Relaxed crystal structures

Sc6GeSe5 (C2/m), relaxed in r2SCAN+rVV10:
{"group": "C2/m", "cell": {"a": 6.682, "b": 11.579, "c": 6.683, "beta": 109.43}, "sites": [["Sc", "4i", 0.24, 0, 0.7574], ["Sc", "8j", 0.2409, 0.1607, 0.242], ["Ge", "2a", 0, 0, 0], ["Se", "2d", 0, 0.5, 0.5], ["Se", "4g", 0, 0.3338, 0], ["Se", "4h", 0, 0.1699, 0.5]]}

Sc5Ge2Se2 (Cmce), relaxed in r2SCAN+rVV10:
{"group": "Cmce", "cell": {"a": 13.593, "b": 7.198, "c": 7.194}, "sites": [["Sc", "4a", 0, 0, 0], ["Sc", "16g", 0.1335, 0.1645, 0.3358], ["Ge", "8f", 0, 0.1361, 0.6348], ["Se", "8d", 0.2026, 0, 0]]}

ScGe2 (Cmcm), relaxed in r2SCAN+rVV10:
{"group": "Cmcm", "cell": {"a": 3.852, "b": 14.991, "c": 3.778}, "sites": [["Sc", "4c", 0, 0.1027, 0.25], ["Ge", "4c", 0, 0.4439, 0.25], ["Ge", "4c", 0, 0.7484, 0.25]]}

Sc5Se2 (C2/c), relaxed in r2SCAN+rVV10:
{"group": "C2/c", "cell": {"a": 15.185, "b": 6.244, "c": 6.482, "beta": 96.72}, "sites": [["Sc", "4e", 0, 0.1195, 0.25], ["Sc", "8f", 0.0985, 0.4391, 0.9261], ["Sc", "8f", 0.2227, 0.1295, 0.2869], ["Se", "8f", 0.1125, 0.1705, 0.6008]]}

ScGe (Cmcm), relaxed in r2SCAN+rVV10:
{"group": "Cmcm", "cell": {"a": 4.001, "b": 10.055, "c": 3.756}, "sites": [["Sc", "4c", 0, 0.1365, 0.25], ["Ge", "4c", 0, 0.4103, 0.25]]}

Sc2Ge (Pnma), relaxed in r2SCAN+rVV10:
{"group": "Pnma", "cell": {"a": 6.142, "b": 4.237, "c": 9.196}, "sites": [["Sc", "4c", 0.0643, 0.25, 0.2063], ["Sc", "4c", 0.1663, 0.25, 0.5449], ["Ge", "4c", 0.2131, 0.25, 0.8641]]}

Sc3GeSe2 (Immm), relaxed in r2SCAN+rVV10:
{"group": "Immm", "cell": {"a": 3.865, "b": 5.446, "c": 11.646}, "sites": [["Sc", "2a", 0, 0, 0], ["Sc", "4i", 0, 0, 0.342], ["Ge", "2d", 0.5, 0, 0.5], ["Se", "4j", 0.5, 0, 0.1689]]}

Sc5Ge3 (P63/mcm), relaxed in r2SCAN+rVV10:
{"group": "P6_3/mcm", "cell": {"a": 7.918, "c": 5.877}, "sites": [["Sc", "4d", "1/3", "2/3", 0], ["Sc", "6g", 0.2411, 0, 0.25], ["Ge", "6g", 0.6069, 0, 0.25]]}

Sc4GeSe3 (I4/mmm), relaxed in r2SCAN+rVV10:
{"group": "I4/mmm", "cell": {"a": 5.445, "c": 10.963}, "sites": [["Sc", "4c", 0, 0.5, 0], ["Sc", "4e", 0, 0, 0.2407], ["Ge", "2a", 0, 0, 0], ["Se", "2b", 0, 0, 0.5], ["Se", "4d", 0, 0.5, 0.25]]}

Sc5Se4 (I4/m), relaxed in r2SCAN+rVV10:
{"group": "I4/m", "cell": {"a": 10.494, "c": 3.748}, "sites": [["Sc", "2a", 0, 0, 0], ["Sc", "8h", 0.2892, 0.3869, 0], ["Se", "8h", 0.076, 0.2497, 0]]}
